Relaxed structures: P63/mmc LiNbO2(0001) on P4/nmm AgLaOS(001)

12 cells of LiNbO2(0001) on 5 of AgLaOS(001), with [11-20] along [110]; the film is strained by −1.1% and −4.8% in the plane and +1.2% along its normal. The learned potential PET-MAD placed the film on the substrate, for up to three pairs of terminations. DFT then relaxed up to 6 Å on each side of the interface, with the rest of the substrate held and the rest of the film rigid, and the same atoms of each slab alone.

The interface (20 Ag, 20 La, 48 Li, 48 Nb, 116 O and 20 S atoms), relaxed in r2SCAN+rVV10:
272
Lattice="4.0521 4.0521 0 -12.1564 8.1043 0 0 0 51.84" pbc="T T F"
Ag -4.05 4.048 6.623
Ag 0.002 4.048 6.623
Ag -8.102 8.1 6.623
Ag -4.05 8.1 6.623
Ag -8.102 12.152 6.623
S -0.01 2.021 7.827
S -8.114 6.073 7.827
S -4.062 6.073 7.827
S -0.01 6.073 7.827
S -8.114 10.125 7.827
La -2.028 4.052 9.476
La 2.024 4.052 9.476
La -10.132 8.104 9.476
La -6.08 8.104 9.476
La -2.028 8.104 9.476
O -2.027 2.026 10.692
O 2.026 2.026 10.692
O -4.053 4.051 10.666
O -0.001 4.051 10.666
O 4.051 4.051 10.666
O -6.079 6.078 10.692
O -2.027 6.078 10.692
O -8.105 8.103 10.666
O -4.053 8.103 10.666
O -6.079 10.13 10.692
La 0 2.026 11.921
La -8.104 6.078 11.921
La -4.052 6.078 11.921
La 0 6.078 11.921
La -8.104 10.13 11.921
S -6.078 4.052 13.457
S -2.026 4.052 13.457
S 2.026 4.052 13.457
S -10.13 8.104 13.457
S -6.078 8.104 13.457
Ag 0 0 15.195
Ag -2.026 2.026 15.195
Ag 2.026 2.026 15.195
Ag -4.052 4.052 15.195
Ag 0 4.052 15.195
Ag -6.078 6.078 15.195
Ag -2.026 6.078 15.195
Ag -8.104 8.104 15.195
Ag -4.052 8.104 15.195
Ag -6.078 10.13 15.195
S 0 2.026 16.933
S -8.104 6.078 16.933
S -4.052 6.078 16.933
S 0 6.078 16.933
S -8.104 10.13 16.933
La -6.078 4.052 18.468
La -2.026 4.052 18.468
La 2.026 4.052 18.468
La -10.13 8.104 18.468
La -6.078 8.104 18.468
O -2.009 2.022 19.683
O 0.016 4.043 19.681
O -4.046 4.054 19.72
O -6.083 6.075 19.69
O -2.023 6.075 19.712
O -8.11 8.1 19.693
O -4.05 8.106 19.713
O -10.122 10.125 19.72
O -6.082 10.131 19.701
O -8.099 12.15 19.692
La 0.044 6.029 20.914
La -8.128 6.102 20.944
La -4.064 6.086 20.905
La -8.109 10.141 20.929
La 0.019 1.993 20.966
S -6.229 7.972 22.521
S -1.645 3.904 22.61
S -6.018 4.18 22.596
S 2.093 4.347 22.709
S -10.196 8.048 22.674
Ag -3.776 3.861 23.735
Ag -1.957 5.988 23.816
Ag -4.129 8.116 23.817
Ag -9.876 10.29 23.827
Ag -6.819 9.91 23.944
Li -1.856 2.134 24.558
Li 0.199 4.281 24.594
Li 0.223 0.248 24.734
Li -6.414 7.044 24.831
Li -9.088 7.731 24.851
Li -5.8 4.39 24.992
O -0.755 1.395 25.906
O 1.246 3.41 25.942
O -1.408 4.078 25.922
O -4.172 4.762 25.902
O -6.858 5.486 25.919
O 0.61 6.095 25.869
O -2.119 6.826 25.918
O -4.844 7.472 25.929
O -7.538 8.134 25.909
O -10.237 8.815 25.915
O -5.484 10.2 25.941
O -8.182 10.852 25.898
Nb -4.586 3.187 27.241
Nb 2.823 3.873 27.245
Nb -2.57 5.22 27.222
Nb 0.803 1.852 27.258
Nb -1.89 2.522 27.252
Nb 0.132 4.547 27.265
Nb -5.268 5.903 27.273
Nb -7.979 6.577 27.285
Nb -10.684 7.254 27.274
Nb -3.26 7.928 27.265
Nb -5.955 8.614 27.262
Nb -8.654 9.286 27.253
O -0.769 1.391 28.606
O 1.26 3.419 28.612
O -1.452 4.102 28.598
O -4.133 4.763 28.596
O -6.843 5.44 28.623
O 0.587 6.125 28.604
O -2.118 6.789 28.59
O -4.822 7.476 28.616
O -7.524 8.157 28.615
O -10.223 8.83 28.612
O -5.5 10.175 28.625
O -8.205 10.851 28.609
Li -0.324 2.973 29.879
Li -3.021 3.65 29.873
Li -5.723 4.319 29.881
Li 1.706 5 29.877
Li -1.001 5.675 29.875
Li -3.692 6.345 29.88
Li -6.403 7.03 29.891
Li -9.108 7.712 29.889
Li -11.811 8.382 29.88
Li -4.378 9.053 29.894
Li -7.083 9.73 29.887
Li -9.781 10.407 29.879
O 0.793 1.859 31.16
O -1.908 2.534 31.16
O -4.61 3.209 31.16
O 2.819 3.885 31.16
O 0.118 4.56 31.16
O -2.584 5.235 31.16
O -5.285 5.911 31.16
O -7.986 6.586 31.16
O -10.688 7.261 31.16
O -3.259 7.937 31.16
O -5.96 8.612 31.16
O -8.662 9.287 31.16
Nb -0.777 1.401 32.505
Nb 1.249 3.427 32.505
Nb -1.452 4.102 32.505
Nb -4.154 4.777 32.505
Nb -6.855 5.453 32.505
Nb 0.574 6.128 32.505
Nb -2.128 6.804 32.505
Nb -4.829 7.479 32.505
Nb -7.531 8.154 32.505
Nb -10.232 8.83 32.505
Nb -5.504 10.18 32.505
Nb -8.206 10.856 32.505
O 0.793 1.856 33.851
O -1.909 2.532 33.851
O -4.61 3.207 33.851
O 2.819 3.882 33.851
O 0.118 4.558 33.851
O -2.584 5.233 33.851
O -5.285 5.908 33.851
O -7.987 6.584 33.851
O -10.688 7.259 33.851
O -3.259 7.934 33.851
O -5.961 8.61 33.851
O -8.662 9.285 33.851
Li -0.327 2.978 35.127
Li -3.029 3.654 35.127
Li -5.73 4.329 35.127
Li 1.699 5.004 35.127
Li -1.002 5.68 35.127
Li -3.704 6.355 35.127
Li -6.405 7.03 35.127
Li -9.107 7.706 35.127
Li -11.808 8.381 35.127
Li -4.379 9.056 35.127
Li -7.081 9.732 35.127
Li -9.782 10.407 35.127
O -0.771 1.398 36.407
O 1.255 3.424 36.407
O -1.446 4.1 36.407
O -4.148 4.775 36.407
O -6.849 5.45 36.407
O 0.58 6.126 36.407
O -2.122 6.801 36.407
O -4.823 7.476 36.407
O -7.525 8.152 36.407
O -10.226 8.827 36.407
O -5.499 10.178 36.407
O -8.2 10.853 36.407
Nb 0.799 1.855 37.751
Nb -1.903 2.53 37.751
Nb -4.604 3.205 37.751
Nb 2.825 3.881 37.751
Nb 0.123 4.556 37.751
Nb -2.578 5.231 37.751
Nb -5.28 5.907 37.751
Nb -7.981 6.582 37.751
Nb -10.682 7.258 37.751
Nb -3.254 7.933 37.751
Nb -5.955 8.608 37.751
Nb -8.656 9.284 37.751
O -0.772 1.4 39.095
O 1.254 3.426 39.095
O -1.448 4.101 39.095
O -4.149 4.777 39.095
O -6.851 5.452 39.095
O 0.578 6.128 39.095
O -2.123 6.803 39.095
O -4.824 7.478 39.095
O -7.526 8.154 39.095
O -10.227 8.829 39.095
O -5.5 10.18 39.095
O -8.201 10.855 39.095
Li -0.333 2.983 40.374
Li -3.019 3.658 40.37
Li -5.736 4.334 40.374
Li 1.709 5.009 40.37
Li -1.008 5.684 40.374
Li -3.694 6.36 40.37
Li -6.411 7.035 40.374
Li -9.097 7.71 40.37
Li -11.814 8.386 40.374
Li -4.37 9.061 40.37
Li -7.086 9.736 40.374
Li -9.772 10.412 40.37
O 0.778 1.858 41.616
O -1.894 2.541 41.645
O -4.625 3.209 41.616
O 2.834 3.892 41.645
O 0.102 4.56 41.616
O -2.569 5.242 41.645
O -5.301 5.91 41.616
O -7.972 6.593 41.645
O -10.703 7.261 41.616
O -3.244 7.944 41.645
O -5.976 8.612 41.616
O -8.647 9.294 41.645
Nb 1.241 3.427 42.95
Nb -4.162 4.777 42.95
Nb 0.565 6.128 42.95
Nb -4.838 7.479 42.95
Nb -10.24 8.83 42.95
Nb -5.513 10.18 42.95
Nb -0.767 1.406 43.007
Nb -1.443 4.107 43.007
Nb -6.846 5.458 43.007
Nb -2.118 6.809 43.007
Nb -7.521 8.16 43.007
Nb -8.196 10.861 43.007
O 0.808 1.866 44.283
O -4.595 3.217 44.283
O 0.132 4.567 44.283
O -5.271 5.918 44.283
O -10.673 7.269 44.283
O -5.946 8.619 44.283
O -1.928 2.523 44.351
O 2.8 3.874 44.351
O -2.603 5.225 44.351
O -8.006 6.575 44.351
O -3.279 7.926 44.351
O -8.681 9.277 44.351
Li -3.083 3.659 45.208
Li 1.644 5.009 45.208
Li -3.758 6.36 45.208
Li -9.161 7.711 45.208
Li -4.434 9.062 45.208
Li -9.837 10.412 45.208

The strained slab of P63/mmc LiNbO2(0001) alone (48 Li, 48 Nb and 96 O atoms), relaxed in r2SCAN+rVV10:
192
Lattice="4.0521 4.0521 0 -12.1564 8.1043 0 0 0 33.6" pbc="T T F"
Li -0.254 2.917 6.669
Li -5.657 4.267 6.669
Li -0.929 5.618 6.669
Li -6.332 6.969 6.669
Li -11.735 8.319 6.669
Li -7.007 9.67 6.669
O -0.715 1.357 7.56
O 1.261 3.358 7.63
O -1.39 4.058 7.56
O -4.142 4.709 7.63
O -6.793 5.409 7.56
O 0.585 6.06 7.63
O -2.065 6.76 7.56
O -4.818 7.41 7.63
O -7.468 8.11 7.56
O -10.22 8.761 7.63
O -5.493 10.112 7.63
O -8.144 10.812 7.56
Nb -1.88 2.47 8.913
Nb 2.847 3.82 8.913
Nb -2.555 5.171 8.913
Nb -7.958 6.522 8.913
Nb -3.231 7.872 8.913
Nb -8.634 9.223 8.913
Nb 0.835 1.798 8.962
Nb -4.567 3.148 8.962
Nb 0.16 4.499 8.962
Nb -5.243 5.85 8.962
Nb -10.646 7.2 8.962
Nb -5.918 8.551 8.962
O -0.756 1.339 10.276
O 1.295 3.371 10.296
O -1.431 4.04 10.276
O -4.108 4.722 10.296
O -6.834 5.391 10.276
O 0.62 6.073 10.296
O -2.107 6.742 10.276
O -4.783 7.423 10.296
O -7.509 8.092 10.276
O -10.186 8.774 10.296
O -5.459 10.125 10.296
O -8.185 10.794 10.276
Li -0.307 2.922 11.564
Li -2.995 3.6 11.562
Li -5.71 4.273 11.564
Li 1.733 4.951 11.562
Li -0.983 5.624 11.564
Li -3.67 6.301 11.562
Li -6.386 6.975 11.564
Li -9.073 7.652 11.562
Li -11.789 8.325 11.564
Li -4.345 9.003 11.562
Li -7.061 9.676 11.564
Li -9.748 10.354 11.562
O 0.818 1.804 12.832
O -1.884 2.479 12.832
O -4.585 3.154 12.832
O 2.844 3.83 12.832
O 0.142 4.505 12.832
O -2.559 5.18 12.832
O -5.261 5.856 12.832
O -7.962 6.531 12.832
O -10.664 7.206 12.832
O -3.235 7.882 12.832
O -5.936 8.557 12.832
O -8.637 9.232 12.832
Nb -0.753 1.346 14.178
Nb 1.274 3.372 14.178
Nb -1.428 4.047 14.178
Nb -4.129 4.723 14.178
Nb -6.831 5.398 14.178
Nb 0.598 6.073 14.178
Nb -2.103 6.749 14.178
Nb -4.805 7.424 14.178
Nb -7.506 8.099 14.178
Nb -10.207 8.775 14.178
Nb -5.48 10.125 14.178
Nb -8.181 10.801 14.178
O 0.817 1.801 15.524
O -1.884 2.477 15.524
O -4.585 3.152 15.524
O 2.843 3.827 15.524
O 0.142 4.503 15.524
O -2.559 5.178 15.524
O -5.261 5.853 15.524
O -7.962 6.529 15.524
O -10.664 7.204 15.524
O -3.235 7.879 15.524
O -5.936 8.555 15.524
O -8.638 9.23 15.524
Li -0.303 2.923 16.8
Li -3.004 3.599 16.8
Li -5.706 4.274 16.8
Li 1.723 4.949 16.8
Li -0.978 5.625 16.8
Li -3.68 6.3 16.8
Li -6.381 6.975 16.8
Li -9.082 7.651 16.8
Li -11.784 8.326 16.8
Li -4.355 9.001 16.8
Li -7.056 9.677 16.8
Li -9.758 10.352 16.8
O -0.747 1.343 18.08
O 1.279 3.369 18.08
O -1.422 4.045 18.08
O -4.124 4.72 18.08
O -6.825 5.395 18.08
O 0.604 6.071 18.08
O -2.098 6.746 18.08
O -4.799 7.421 18.08
O -7.5 8.097 18.08
O -10.202 8.772 18.08
O -5.474 10.123 18.08
O -8.176 10.798 18.08
Nb 0.823 1.8 19.424
Nb -1.879 2.475 19.424
Nb -4.58 3.15 19.424
Nb 2.849 3.826 19.424
Nb 0.148 4.501 19.424
Nb -2.554 5.176 19.424
Nb -5.255 5.852 19.424
Nb -7.957 6.527 19.424
Nb -10.658 7.203 19.424
Nb -3.229 7.878 19.424
Nb -5.931 8.553 19.424
Nb -8.632 9.229 19.424
O -0.748 1.345 20.768
O 1.278 3.371 20.768
O -1.423 4.046 20.768
O -4.125 4.722 20.768
O -6.826 5.397 20.768
O 0.603 6.073 20.768
O -2.099 6.748 20.768
O -4.8 7.423 20.768
O -7.502 8.099 20.768
O -10.203 8.774 20.768
O -5.475 10.125 20.768
O -8.177 10.8 20.768
Li -0.309 2.928 22.047
Li -2.994 3.603 22.043
Li -5.711 4.279 22.047
Li 1.733 4.954 22.043
Li -0.984 5.629 22.047
Li -3.67 6.305 22.043
Li -6.387 6.98 22.047
Li -9.073 7.655 22.043
Li -11.79 8.331 22.047
Li -4.345 9.006 22.043
Li -7.062 9.681 22.047
Li -9.748 10.357 22.043
O 0.802 1.803 23.288
O -1.869 2.486 23.318
O -4.601 3.154 23.288
O 2.858 3.837 23.318
O 0.127 4.505 23.288
O -2.545 5.187 23.318
O -5.276 5.856 23.288
O -7.948 6.538 23.318
O -10.679 7.206 23.288
O -3.22 7.889 23.318
O -5.952 8.557 23.288
O -8.623 9.239 23.318
Nb 1.265 3.372 24.622
Nb -4.138 4.722 24.622
Nb 0.59 6.073 24.622
Nb -4.813 7.424 24.622
Nb -10.216 8.774 24.622
Nb -5.489 10.125 24.622
Nb -0.743 1.351 24.68
Nb -1.418 4.052 24.68
Nb -6.821 5.403 24.68
Nb -2.094 6.754 24.68
Nb -7.497 8.105 24.68
Nb -8.172 10.806 24.68
O 0.832 1.811 25.956
O -1.903 2.468 26.023
O -4.571 3.162 25.956
O 2.824 3.819 26.023
O 0.157 4.512 25.956
O -2.579 5.17 26.023
O -5.246 5.863 25.956
O -7.982 6.52 26.023
O -10.649 7.214 25.956
O -3.254 7.871 26.023
O -5.921 8.564 25.956
O -8.657 9.222 26.023
Li -3.059 3.604 26.881
Li 1.669 4.954 26.881
Li -3.734 6.305 26.881
Li -9.137 7.656 26.881
Li -4.41 9.007 26.881
Li -9.812 10.357 26.881
